Relaxed structures from a DFT study of an O vacancy holding one H in amorphous Ga2O3

They can include metastable forms and reference structures, such as a clean host or a free molecule. Learned potentials proposed many of the starting structures, and made any amorphous part.

A periodic cell (Ga72HO107, charge -1), relaxed in HSE06:
180
Lattice="12.8654 0 0 0 12.8654 0 0 0 12.8654" pbc="T T T"
O 5.074 11.29 0.049
O 7.629 4.793 0.07
O 12.763 12.036 0.122
Ga 10.609 6.251 0.155
O 6.351 7.116 0.287
O 2.513 9.99 0.279
Ga 5.911 4.239 0.394
Ga 6.889 11.189 0.381
O 3.338 0.854 0.506
O 1.897 5.954 0.536
O 11.892 9.227 0.699
Ga 7.024 1.316 0.756
Ga 1.815 1.934 0.757
Ga 2.033 8.091 0.86
O 9.66 10.259 0.978
Ga 7.881 6.622 1.06
Ga 5.111 8.182 1.11
Ga 11.405 11.114 1.117
Ga 4.321 12.362 1.34
O 8.349 2.379 1.444
O 2.593 3.517 1.375
O 12.754 4.079 1.397
Ga 11.491 1.441 1.73
O 10.936 6.218 1.941
O 3.552 7.63 1.872
O 10.643 12.697 1.9
O 5.836 0.527 1.958
O 0.48 1.441 1.996
Ga 1.543 5.03 2.069
O 5.876 9.489 2.064
O 7.53 11.401 2.148
O 5.47 4.016 2.176
Ga 8.536 9.898 2.444
Ga 12.244 8.862 2.471
O 8.286 5.652 2.59
O 8.303 8.099 2.555
O 10.695 2.807 2.683
O 1.115 8.338 2.654
Ga 11.603 4.598 2.776
O 12.223 10.715 2.836
O 3.784 11.507 2.848
Ga 3.807 3.542 2.988
O 5.822 6.67 3.03
Ga 6.711 4.887 3.339
O 3.046 5.267 3.306
Ga 8.995 2.44 3.446
Ga 9.867 6.764 3.438
O 0.347 5.356 3.524
Ga 6.747 12.689 3.463
O 2.909 2.04 3.57
Ga 4.059 6.877 3.571
Ga 9.88 12.322 3.566
O 8.486 0.623 3.7
Ga 1.169 1.701 3.698
Ga 5.252 9.88 3.715
O 11.107 8.247 3.765
O 7.435 3.253 3.942
O 9.445 10.574 3.942
Ga 7.247 7.394 4.121
Ga 1.987 8.922 4.146
O 10.539 5.134 4.196
O 3.818 8.795 4.219
Ga 2.769 12.005 4.224
O 1.161 12.862 4.3
Ga 12.746 11.493 4.438
O 6.033 11.33 4.542
O 11.315 12.845 4.586
O 12.806 2.476 4.83
O 4.694 3.683 4.756
O 1.619 10.57 4.791
O 5.896 0.851 4.872
O 6.392 8.795 4.901
O 6.916 5.723 5.043
O 8.992 7.507 4.951
Ga 6.168 2.583 5.12
Ga 10.369 9.4 5.084
Ga 0.639 6.13 5.185
O 9.918 2.626 5.297
O 1.649 7.64 5.426
O 4.083 6.535 5.51
Ga 11.344 1.506 5.618
O 11.917 10.357 5.705
Ga 10.492 4.384 5.841
Ga 3.657 4.787 5.81
O 3.612 12.175 5.846
O 1.749 4.717 5.915
Ga 5.484 12.285 6.109
O 12.026 6.366 6.244
Ga 0.703 3.289 6.323
Ga 7.502 4.997 6.586
Ga 3.21 7.736 6.643
O 6.851 3.251 6.651
Ga 6.383 8.883 6.701
O 9.281 5.39 6.776
O 9.717 9.166 6.769
O 11.848 3.658 6.936
Ga 9.216 7.319 6.858
O 1.544 1.904 7.119
Ga 2.519 11.297 7.054
O 2.942 9.506 7.215
O 8.889 11.994 7.163
O 11.635 0.736 7.315
O 5.977 10.554 7.314
O 7.457 7.575 7.421
Ga 12.463 10.364 7.46
O 6.267 0.128 7.611
O 4.089 4.46 7.582
O 0.831 11.751 7.614
O 4.977 8.133 7.776
Ga 11.998 7.045 7.932
O 2.405 6.878 8.137
O 0.125 8.688 8.13
Ga 10.195 12.721 8.093
Ga 2.901 2.447 8.248
Ga 5.795 3.549 8.177
O 6.69 5.202 8.237
Ga 7.448 11.601 8.212
O 4.649 2.083 8.351
O 10.286 7.517 8.489
O 3.655 11.695 8.481
Ga 0.306 0.75 8.555
O 11.042 10.863 8.644
Ga 6.12 6.875 8.729
Ga 4.327 9.864 8.669
Ga 11.598 3.793 8.799
Ga 9.775 9.326 8.778
Ga 3.198 5.432 9.037
O 12.314 5.54 9.013
O 8.046 9.944 9.074
O 2.157 3.872 9.171
O 9.877 3.886 9.215
Ga 1.715 8.331 9.165
Ga 6.043 0.927 9.285
O 12.665 2.428 9.427
O 6.954 2.57 9.361
O 9.668 0.925 9.474
O 2.068 1.156 9.481
Ga 8.779 2.587 9.677
O 4.706 6.154 9.819
O 3.005 9.32 9.916
O 7.373 12.537 9.907
Ga 3.221 12.655 9.946
O 12.537 12.632 10.099
O 6.696 7.634 10.346
O 5.305 10.259 10.254
O 0.966 7.441 10.546
Ga 6.925 9.468 10.474
O 4.706 0.692 10.622
Ga 1.334 2.802 10.558
Ga 11.479 10.975 10.551
Ga 0.031 5.92 10.703
O 10.235 9.494 10.732
H 2.521 5.586 10.842
Ga 8.789 0.206 11.117
O 0.104 10.003 11.153
O 2.708 11.657 11.323
O 0.3 4.248 11.386
O 8.679 2.164 11.502
Ga 5.335 6.878 11.487
O 2.993 3.077 11.634
O 10.445 12.213 11.597
Ga 3.873 10.078 11.661
Ga 12.118 0.52 11.76
O 11.847 6.855 11.895
Ga 4.262 1.795 12.005
O 0.793 1.74 12.066
O 7.621 9.849 12.145
Ga 0.196 8.334 12.185
O 4.408 8.348 12.21
Ga 1.263 10.994 12.241
Ga 2.898 4.893 12.275
Ga 9.403 9.2 12.348
O 4.711 5.256 12.36
O 10.404 4.441 12.617
O 7.647 12.781 12.62
O 5.831 2.453 12.686
Ga 12.058 3.542 12.658
O 11.247 1.866 12.797
Ga 8.874 3.411 12.845
O 9.19 7.387 12.812

A periodic cell (Ga72HO107, charge +1), relaxed in r2SCAN:
180
Lattice="12.8654 0 0 0 12.8654 0 0 0 12.8654" pbc="T T T"
Ga 8.903 3.33 0.004
O 7.645 4.719 0.025
O 2.313 9.754 0.146
O 5.004 11.24 0.102
O 12.756 12.027 0.096
Ga 10.647 6.166 0.171
Ga 5.905 4.21 0.324
O 6.387 7.054 0.278
Ga 6.83 11.148 0.45
O 3.321 0.927 0.521
O 12.309 9.21 0.632
Ga 7.025 1.282 0.727
O 1.272 6.683 0.86
Ga 1.858 2.075 0.956
O 2.541 3.918 1.034
Ga 7.918 6.454 0.96
O 9.88 10.053 1.121
Ga 11.451 11.148 1.141
Ga 5.24 8.143 1.167
Ga 2.13 8.334 1.222
Ga 4.29 12.418 1.344
O 12.768 4.152 1.415
O 8.352 2.313 1.468
Ga 11.375 1.432 1.735
O 5.843 0.488 1.947
O 3.646 7.622 1.906
O 10.566 12.667 1.882
O 0.345 1.462 1.987
O 10.966 6.252 1.961
O 5.45 4.085 2.126
Ga 1.439 5.205 2.074
O 5.921 9.529 2.094
O 7.625 11.401 2.157
O 8.31 5.599 2.547
Ga 12.25 8.873 2.465
Ga 8.582 9.872 2.502
O 8.336 8.079 2.593
O 10.661 2.826 2.706
Ga 11.573 4.606 2.809
O 1.162 8.512 2.809
O 12.244 10.731 2.843
O 3.73 11.516 2.832
O 2.633 2.247 2.949
Ga 3.769 3.725 2.855
O 5.825 6.728 3.021
Ga 6.723 4.923 3.291
O 2.973 5.38 3.251
Ga 9.858 6.774 3.419
Ga 8.959 2.462 3.475
Ga 6.763 12.692 3.456
O 0.292 5.44 3.564
Ga 4.077 6.935 3.641
Ga 9.848 12.33 3.575
Ga 1.029 1.761 3.673
O 8.466 0.639 3.769
O 11.13 8.261 3.767
Ga 5.284 9.897 3.759
O 7.371 3.269 3.903
O 9.457 10.589 3.992
Ga 7.263 7.408 4.128
O 10.507 5.134 4.226
Ga 2.769 12.031 4.242
O 1.186 0.073 4.29
O 3.817 8.844 4.256
Ga 1.988 8.997 4.369
O 11.326 0.022 4.54
Ga 12.74 11.552 4.459
O 6.047 11.36 4.584
O 4.483 3.606 4.674
O 5.793 0.902 4.778
O 12.769 2.543 4.881
O 6.405 8.805 4.926
O 1.605 10.666 4.929
Ga 6.061 2.635 5.042
O 6.855 5.721 5.025
O 8.991 7.427 4.96
Ga 10.421 9.424 5.081
Ga 0.578 6.174 5.238
O 9.877 2.635 5.327
O 4.044 6.526 5.525
O 1.623 7.665 5.547
Ga 11.312 1.525 5.62
O 11.925 10.391 5.749
Ga 3.578 4.776 5.784
Ga 10.475 4.386 5.882
O 1.689 4.752 5.939
O 3.605 12.252 5.864
Ga 5.462 12.418 6.066
O 11.96 6.436 6.28
Ga 0.655 3.326 6.421
O 6.748 3.255 6.589
Ga 7.45 4.988 6.569
Ga 3.23 7.737 6.733
Ga 6.403 8.828 6.728
O 9.579 9.173 6.668
O 9.232 5.34 6.83
Ga 9.231 7.254 6.844
O 11.816 3.723 7.032
O 1.554 1.916 7.122
Ga 2.538 11.331 7.083
O 3.003 9.545 7.214
O 8.892 11.898 7.188
O 11.618 0.719 7.287
O 4.056 4.424 7.536
O 7.484 7.547 7.475
O 6.017 10.449 7.474
Ga 12.513 10.395 7.507
O 6.281 0.109 7.579
O 0.85 11.795 7.673
O 4.962 8.052 7.752
Ga 12.053 7.071 7.99
Ga 10.135 12.79 8.062
Ga 5.786 3.511 8.176
O 6.647 5.171 8.239
O 2.344 6.915 8.207
O 0.166 8.727 8.19
Ga 7.433 11.564 8.246
Ga 2.884 2.456 8.297
O 4.634 2.062 8.388
O 10.318 7.591 8.449
Ga 0.302 0.768 8.537
Ga 9.755 9.386 8.516
O 3.68 11.714 8.512
Ga 6.092 6.836 8.745
Ga 4.416 9.904 8.66
O 11.025 10.833 8.657
Ga 11.653 3.898 8.941
Ga 3.191 5.417 8.929
O 12.461 5.638 9.099
O 2.104 3.93 9.17
O 8.195 9.976 9.248
Ga 6.036 0.91 9.277
O 6.979 2.548 9.323
Ga 1.726 8.392 9.268
O 12.694 2.427 9.386
O 9.926 3.949 9.381
O 9.656 0.947 9.474
O 2.059 1.133 9.513
Ga 8.799 2.622 9.707
O 4.61 6.154 9.828
O 3.103 9.324 9.928
O 7.355 12.524 9.891
Ga 3.211 12.628 9.997
O 12.483 12.717 10.114
O 5.38 10.261 10.288
O 6.668 7.593 10.359
Ga 6.969 9.413 10.529
Ga 11.425 11.097 10.513
O 4.743 0.597 10.643
Ga 1.315 2.765 10.582
O 0.928 7.657 10.746
Ga 0.326 5.915 10.812
O 0.132 10.147 10.914
Ga 8.743 0.184 11.114
O 10.585 9.327 11.077
O 0.107 4.155 11.27
O 3.087 3.019 11.404
O 2.736 11.621 11.416
O 8.618 2.116 11.516
Ga 5.296 6.865 11.501
Ga 3.927 10.041 11.632
O 10.37 12.18 11.613
Ga 12.304 8.552 11.683
Ga 12.147 0.574 11.793
O 11.843 6.743 11.856
Ga 4.267 1.753 11.968
Ga 2.891 4.805 12.059
O 0.789 1.837 12.194
O 7.652 9.809 12.228
Ga 1.205 10.955 12.178
O 4.705 5.233 12.305
O 4.479 8.372 12.277
Ga 9.382 9.14 12.457
O 7.589 12.714 12.609
O 5.824 2.419 12.682
Ga 12.088 3.474 12.693
O 10.414 4.366 12.736
O 11.169 1.837 12.794
H 1.597 6.341 12.849
O 9.221 7.308 12.81

A periodic cell (Ga72HO107, charge +1), relaxed in HSE06:
180
Lattice="12.8654 0 0 0 12.8654 0 0 0 12.8654" pbc="T T T"
O 7.622 4.727 0.035
O 5.011 11.242 0.105
O 12.751 12.019 0.087
Ga 10.64 6.171 0.178
O 2.306 9.752 0.15
Ga 5.885 4.216 0.331
O 6.372 7.056 0.287
Ga 6.837 11.162 0.433
O 3.328 0.932 0.518
Ga 7.021 1.288 0.721
O 12.31 9.212 0.652
Ga 1.858 2.078 0.938
O 1.281 6.693 0.883
O 2.52 3.919 1.031
Ga 7.905 6.463 0.962
O 9.885 10.065 1.123
Ga 5.231 8.152 1.172
Ga 2.131 8.346 1.241
Ga 11.466 11.142 1.152
Ga 4.291 12.419 1.341
O 12.75 4.163 1.406
O 8.345 2.32 1.453
Ga 11.384 1.441 1.724
O 5.852 0.481 1.938
O 3.644 7.632 1.916
O 10.596 12.672 1.889
O 0.35 1.481 1.98
O 10.95 6.246 1.968
O 5.443 4.088 2.133
Ga 1.435 5.201 2.072
O 5.906 9.524 2.111
O 7.616 11.389 2.146
O 8.297 5.619 2.549
Ga 12.256 8.876 2.481
Ga 8.593 9.878 2.501
O 8.334 8.093 2.604
O 10.659 2.823 2.7
Ga 11.572 4.611 2.809
O 1.165 8.529 2.825
O 3.71 11.54 2.822
O 2.633 2.257 2.948
Ga 3.765 3.727 2.866
O 12.244 10.73 2.857
O 5.822 6.726 3.03
O 2.974 5.38 3.241
Ga 6.721 4.928 3.291
Ga 9.853 6.769 3.424
Ga 6.769 12.682 3.442
Ga 8.958 2.456 3.462
O 0.297 5.432 3.564
Ga 4.076 6.932 3.642
Ga 9.864 12.338 3.571
O 8.472 0.633 3.745
Ga 1.036 1.754 3.664
O 11.117 8.27 3.764
Ga 5.3 9.876 3.78
O 7.38 3.274 3.893
O 9.466 10.603 3.984
Ga 7.261 7.405 4.128
O 10.516 5.129 4.229
Ga 2.766 12.029 4.241
O 1.185 0.065 4.271
O 3.822 8.842 4.259
Ga 1.999 8.999 4.385
Ga 12.746 11.549 4.467
O 11.327 0.009 4.558
O 6.032 11.368 4.579
O 4.482 3.603 4.678
O 5.815 0.913 4.763
O 12.782 2.521 4.885
O 6.414 8.799 4.945
O 1.611 10.668 4.934
Ga 6.069 2.647 5.028
O 6.843 5.715 5.026
O 8.98 7.392 4.957
Ga 10.433 9.444 5.074
Ga 0.591 6.167 5.239
O 9.886 2.621 5.32
O 4.032 6.521 5.522
O 1.634 7.659 5.548
Ga 11.321 1.519 5.619
Ga 3.582 4.774 5.79
O 11.935 10.386 5.759
Ga 10.465 4.368 5.876
O 1.694 4.738 5.931
O 3.602 12.261 5.86
Ga 5.454 12.45 6.042
O 11.987 6.443 6.284
Ga 0.656 3.32 6.417
O 6.746 3.261 6.577
Ga 7.446 4.994 6.568
O 9.547 9.174 6.627
Ga 3.237 7.731 6.74
Ga 6.407 8.806 6.744
O 9.23 5.331 6.82
Ga 9.231 7.246 6.833
O 11.821 3.73 7.023
O 1.552 1.921 7.132
Ga 2.553 11.326 7.084
O 3.04 9.547 7.196
O 8.899 11.873 7.229
O 11.615 0.72 7.291
O 4.062 4.429 7.537
O 7.493 7.532 7.484
O 6.031 10.412 7.514
Ga 12.529 10.391 7.516
O 6.267 0.084 7.572
O 0.862 11.79 7.666
O 4.969 8.026 7.756
Ga 12.063 7.077 7.987
Ga 10.135 12.8 8.068
Ga 5.784 3.507 8.161
O 6.643 5.164 8.236
O 2.357 6.913 8.217
O 0.189 8.725 8.187
Ga 2.881 2.444 8.309
Ga 7.421 11.553 8.257
O 4.632 2.062 8.368
O 10.331 7.625 8.407
Ga 0.303 0.77 8.538
Ga 9.738 9.415 8.458
O 3.679 11.703 8.519
Ga 4.425 9.898 8.661
O 11.037 10.817 8.656
Ga 6.094 6.821 8.759
Ga 11.658 3.905 8.934
Ga 3.2 5.413 8.929
O 12.454 5.647 9.109
O 2.126 3.923 9.182
Ga 6.032 0.911 9.262
O 6.976 2.545 9.303
Ga 1.73 8.378 9.282
O 8.206 9.97 9.262
O 12.705 2.436 9.37
O 9.932 3.943 9.368
O 9.634 0.959 9.461
O 2.059 1.125 9.513
Ga 8.791 2.634 9.698
O 4.613 6.14 9.841
O 3.107 9.318 9.921
O 7.346 12.533 9.885
Ga 3.211 12.622 9.998
O 12.472 12.72 10.105
O 5.383 10.24 10.296
O 6.659 7.586 10.368
Ga 6.976 9.401 10.53
Ga 11.421 11.088 10.516
O 4.733 0.615 10.627
Ga 1.308 2.765 10.584
O 0.911 7.658 10.748
Ga 0.326 5.91 10.823
O 0.13 10.151 10.924
Ga 8.739 0.198 11.102
O 10.6 9.33 11.114
O 0.085 4.144 11.264
O 3.077 3.016 11.416
O 2.741 11.608 11.411
O 8.615 2.132 11.505
Ga 5.284 6.866 11.509
Ga 3.931 10.036 11.627
O 10.365 12.194 11.585
Ga 12.305 8.555 11.701
Ga 12.151 0.57 11.787
O 11.86 6.742 11.888
Ga 4.265 1.757 11.965
Ga 2.873 4.803 12.059
O 0.795 1.819 12.181
O 7.658 9.813 12.225
Ga 1.209 10.952 12.178
O 4.684 5.239 12.319
O 4.474 8.373 12.283
Ga 9.383 9.145 12.468
O 7.591 12.728 12.6
O 5.815 2.426 12.687
Ga 12.064 3.489 12.69
O 10.393 4.375 12.735
O 11.183 1.84 12.787
O 9.217 7.313 12.824
Ga 8.88 3.345 12.86
H 1.562 6.366 12.863

A periodic cell (Ga72HO107, charge +1), relaxed in r2SCAN:
180
Lattice="12.8654 0 0 0 12.8654 0 0 0 12.8654" pbc="T T T"
O 2.229 9.583 0.022
Ga 10.758 6.211 0.134
O 12.754 12.007 0.099
O 5.001 11.223 0.169
Ga 5.816 4.27 0.3
O 6.429 7.078 0.263
Ga 6.847 11.218 0.43
O 3.318 0.934 0.517
O 12.196 9.223 0.61
Ga 6.991 1.352 0.728
O 1.618 6.49 0.653
Ga 7.967 6.406 0.876
Ga 1.845 2.071 0.965
O 2.518 3.89 1.006
Ga 2.18 8.146 1.137
O 9.809 10.089 1.131
Ga 11.4 11.156 1.13
Ga 5.329 8.144 1.242
O 12.744 4.177 1.356
Ga 4.293 12.454 1.371
O 8.335 2.363 1.451
Ga 11.377 1.44 1.739
O 11.025 6.298 1.937
O 10.547 12.685 1.878
O 5.83 0.547 1.96
O 0.344 1.472 2.01
Ga 1.446 5.255 2.004
O 5.45 4.108 2.116
O 3.715 7.844 2.066
O 7.622 11.473 2.147
O 6.048 9.508 2.197
Ga 12.26 8.882 2.444
O 8.357 5.574 2.472
Ga 8.49 9.884 2.509
O 8.392 8.066 2.61
O 10.668 2.844 2.699
O 1.167 8.468 2.706
Ga 11.589 4.624 2.788
O 12.238 10.739 2.811
O 2.637 2.253 2.948
Ga 3.768 3.731 2.857
O 3.752 11.517 2.85
O 5.869 6.741 3.005
Ga 6.774 4.933 3.247
O 3.004 5.4 3.206
Ga 9.902 6.814 3.399
Ga 8.991 2.491 3.509
O 0.326 5.403 3.537
Ga 6.764 12.724 3.458
Ga 4.12 6.899 3.649
Ga 9.828 12.329 3.572
Ga 1.044 1.759 3.698
O 8.471 0.67 3.783
O 11.168 8.277 3.771
Ga 5.3 9.896 3.821
O 7.379 3.274 3.885
O 9.416 10.589 3.991
Ga 7.313 7.424 4.13
O 10.53 5.164 4.215
O 1.192 0.062 4.309
Ga 2.005 8.961 4.256
Ga 2.747 11.975 4.254
Ga 12.721 11.544 4.435
O 11.319 0.036 4.515
O 3.85 8.882 4.464
O 6.077 11.38 4.606
O 4.49 3.6 4.665
O 5.77 0.92 4.78
O 12.79 2.54 4.917
O 1.567 10.609 4.856
Ga 6.072 2.653 5.028
O 6.943 5.732 4.987
O 9.055 7.485 4.976
O 6.467 8.816 4.953
Ga 10.368 9.402 5.081
Ga 0.608 6.133 5.217
O 9.921 2.687 5.339
O 1.674 7.618 5.446
O 4.125 6.475 5.501
Ga 11.32 1.529 5.615
O 11.881 10.41 5.727
Ga 3.592 4.747 5.797
Ga 10.57 4.449 5.908
O 1.715 4.715 5.925
O 3.607 12.142 5.881
Ga 5.457 12.442 6.063
O 12.002 6.389 6.295
Ga 0.674 3.307 6.477
O 6.764 3.273 6.572
Ga 7.488 4.995 6.554
Ga 3.291 7.743 6.61
Ga 6.451 8.842 6.75
O 9.607 9.182 6.728
O 9.264 5.358 6.827
Ga 9.255 7.264 6.871
O 1.596 1.872 7.109
O 11.864 3.76 7.105
Ga 2.534 11.3 7.137
O 8.873 11.94 7.168
O 11.629 0.699 7.271
O 2.802 9.463 7.343
O 4.101 4.43 7.537
O 7.502 7.551 7.502
O 6.031 10.433 7.538
Ga 12.463 10.399 7.473
O 6.255 0.1 7.594
O 4.959 8.086 7.72
O 0.839 11.773 7.68
Ga 12.091 7.026 8.02
Ga 10.131 12.805 8.046
O 2.395 6.891 8.089
Ga 5.811 3.525 8.167
O 6.669 5.189 8.224
O 0.129 8.732 8.168
Ga 2.903 2.412 8.309
Ga 7.447 11.582 8.254
O 4.663 2.073 8.408
Ga 0.318 0.742 8.523
O 10.349 7.555 8.476
Ga 9.782 9.348 8.591
O 3.68 11.657 8.557
Ga 6.075 6.837 8.74
Ga 4.485 9.895 8.736
O 11.01 10.845 8.659
Ga 3.184 5.408 8.904
Ga 1.848 8.501 8.944
O 2.105 3.905 9.117
Ga 11.763 3.961 9.073
O 12.618 5.704 9.193
Ga 6.052 0.935 9.292
O 12.744 2.391 9.349
O 7.025 2.563 9.296
O 8.21 9.986 9.267
O 10.002 3.978 9.415
O 9.674 0.959 9.469
O 2.092 1.092 9.517
Ga 8.854 2.658 9.689
O 4.6 6.156 9.832
O 7.363 12.542 9.893
O 3.174 9.235 9.958
Ga 3.236 12.604 10.041
O 12.494 12.712 10.127
O 6.627 7.627 10.352
O 5.4 10.298 10.364
Ga 6.989 9.435 10.546
Ga 11.406 11.137 10.503
Ga 1.321 2.755 10.578
O 1.118 7.758 10.641
O 4.748 0.614 10.668
Ga 0.651 5.843 10.939
O 0.081 10.133 10.911
O 10.525 9.316 11.04
Ga 8.753 0.223 11.112
O 12.813 4.086 11.163
H 1.86 8.022 11.214
O 3.067 3.094 11.39
O 2.732 11.579 11.446
O 8.642 2.15 11.495
Ga 5.27 6.902 11.51
O 10.342 12.167 11.625
Ga 12.22 8.587 11.678
Ga 3.941 10.035 11.688
Ga 12.213 0.586 11.807
O 12.034 6.761 11.845
Ga 4.22 1.805 11.957
O 0.838 1.797 12.181
Ga 2.752 4.899 12.151
Ga 1.18 10.911 12.183
O 7.64 9.83 12.25
O 4.566 5.35 12.387
O 4.478 8.373 12.36
Ga 9.367 9.156 12.476
O 7.553 12.788 12.59
O 5.78 2.477 12.664
Ga 12.015 3.5 12.667
O 10.368 4.424 12.732
O 11.19 1.829 12.791
Ga 8.857 3.376 12.847
O 7.566 4.733 12.807
O 9.284 7.304 12.769

A periodic cell (Ga72HO107, charge +1), relaxed in HSE06:
180
Lattice="12.8654 0 0 0 12.8654 0 0 0 12.8654" pbc="T T T"
O 2.227 9.582 0.032
Ga 10.75 6.216 0.14
O 12.751 11.998 0.088
O 5.005 11.232 0.163
Ga 5.809 4.269 0.31
O 6.41 7.072 0.274
Ga 6.847 11.221 0.423
O 3.324 0.94 0.513
O 12.207 9.224 0.637
Ga 6.991 1.35 0.724
O 1.593 6.503 0.67
Ga 1.845 2.073 0.946
Ga 7.954 6.418 0.884
O 2.5 3.892 0.999
O 9.825 10.104 1.133
Ga 11.426 11.152 1.148
Ga 5.308 8.148 1.24
Ga 2.166 8.15 1.151
O 8.332 2.366 1.44
O 12.73 4.176 1.357
Ga 4.293 12.456 1.366
Ga 11.388 1.451 1.729
O 11.008 6.288 1.943
O 10.582 12.688 1.888
O 5.841 0.532 1.952
O 0.352 1.482 2.001
Ga 1.443 5.254 1.999
O 5.445 4.11 2.124
O 3.703 7.822 2.062
O 7.612 11.45 2.142
O 6.012 9.507 2.196
O 8.341 5.601 2.484
Ga 12.267 8.884 2.466
Ga 8.522 9.893 2.511
O 8.383 8.088 2.618
O 10.666 2.839 2.696
O 1.17 8.483 2.727
Ga 11.593 4.627 2.791
O 12.242 10.737 2.832
O 3.726 11.546 2.838
O 2.638 2.26 2.944
Ga 3.767 3.729 2.869
O 5.863 6.738 3.014
O 3.003 5.391 3.201
Ga 6.768 4.936 3.252
Ga 9.893 6.802 3.404
Ga 6.769 12.71 3.447
Ga 8.989 2.483 3.495
O 0.33 5.404 3.536
Ga 4.115 6.891 3.645
Ga 9.85 12.342 3.571
Ga 1.052 1.753 3.687
O 8.476 0.663 3.76
O 11.148 8.285 3.77
Ga 5.316 9.875 3.833
O 7.388 3.279 3.88
O 9.435 10.607 3.986
Ga 7.306 7.42 4.127
O 10.542 5.156 4.219
O 1.194 0.059 4.299
Ga 2.016 8.966 4.272
Ga 2.75 11.979 4.256
Ga 12.734 11.543 4.448
O 11.326 0.023 4.538
O 3.855 8.877 4.453
O 6.06 11.383 4.599
O 4.488 3.592 4.672
O 5.795 0.924 4.772
O 12.804 2.523 4.916
O 1.578 10.613 4.865
Ga 6.079 2.658 5.018
O 6.919 5.725 4.991
O 9.036 7.436 4.966
O 6.474 8.81 4.965
Ga 10.392 9.43 5.072
Ga 0.619 6.131 5.216
O 9.928 2.668 5.331
O 1.685 7.615 5.448
O 4.11 6.471 5.495
Ga 11.334 1.525 5.614
O 11.898 10.404 5.742
Ga 3.595 4.744 5.8
Ga 10.552 4.424 5.9
O 1.72 4.706 5.919
O 3.607 12.152 5.882
Ga 5.453 12.459 6.046
O 12.028 6.402 6.297
Ga 0.675 3.306 6.469
O 6.763 3.274 6.565
Ga 7.48 4.997 6.552
Ga 3.294 7.734 6.618
O 9.559 9.186 6.671
O 9.258 5.347 6.817
Ga 9.25 7.254 6.85
Ga 6.455 8.829 6.76
O 1.589 1.881 7.123
O 11.866 3.767 7.09
Ga 2.547 11.294 7.138
O 8.881 11.921 7.209
O 11.625 0.708 7.279
O 2.823 9.459 7.343
O 4.106 4.437 7.537
O 7.509 7.544 7.51
Ga 12.485 10.398 7.488
O 6.243 0.081 7.589
O 6.041 10.408 7.565
O 4.966 8.068 7.722
O 0.851 11.773 7.673
Ga 12.096 7.034 8.014
O 2.407 6.887 8.098
Ga 10.127 12.827 8.051
Ga 5.806 3.524 8.154
O 6.663 5.186 8.217
O 0.152 8.731 8.168
Ga 2.897 2.403 8.323
Ga 7.434 11.577 8.267
O 4.658 2.074 8.388
O 10.357 7.598 8.421
Ga 0.318 0.749 8.529
Ga 9.756 9.383 8.511
O 3.68 11.646 8.564
Ga 6.08 6.829 8.748
Ga 4.489 9.889 8.74
O 11.021 10.825 8.656
Ga 3.196 5.406 8.907
Ga 1.858 8.49 8.953
O 2.127 3.903 9.131
Ga 11.758 3.966 9.057
O 12.599 5.71 9.198
Ga 6.046 0.94 9.277
O 12.751 2.406 9.343
O 7.016 2.566 9.285
O 8.217 9.985 9.276
O 10.002 3.975 9.401
O 9.649 0.978 9.457
O 2.088 1.085 9.517
Ga 8.84 2.672 9.685
O 4.605 6.151 9.838
O 7.355 12.556 9.89
O 3.179 9.232 9.957
Ga 3.234 12.6 10.04
O 12.481 12.712 10.115
O 6.626 7.618 10.359
O 5.406 10.278 10.368
Ga 6.997 9.421 10.548
Ga 11.399 11.124 10.505
Ga 1.314 2.761 10.583
O 1.119 7.757 10.646
O 4.737 0.631 10.65
Ga 0.637 5.85 10.945
O 0.079 10.133 10.922
Ga 8.747 0.237 11.104
O 10.54 9.331 11.088
O 12.817 4.087 11.174
H 1.857 8.014 11.219
O 3.059 3.084 11.4
O 2.737 11.568 11.441
O 8.636 2.166 11.489
Ga 5.266 6.899 11.516
O 10.343 12.192 11.595
Ga 12.217 8.598 11.706
Ga 3.947 10.032 11.685
Ga 12.206 0.579 11.799
O 12.029 6.773 11.858
Ga 4.223 1.805 11.956
Ga 2.752 4.887 12.147
O 0.838 1.781 12.169
O 7.645 9.831 12.25
Ga 1.188 10.906 12.182
O 4.565 5.338 12.38
O 4.477 8.372 12.357
Ga 9.366 9.162 12.492
O 7.56 12.791 12.589
O 5.777 2.478 12.673
Ga 12.002 3.511 12.667
O 10.359 4.432 12.728
O 11.201 1.834 12.786
Ga 8.847 3.386 12.843
O 7.558 4.739 12.827
O 9.278 7.311 12.79
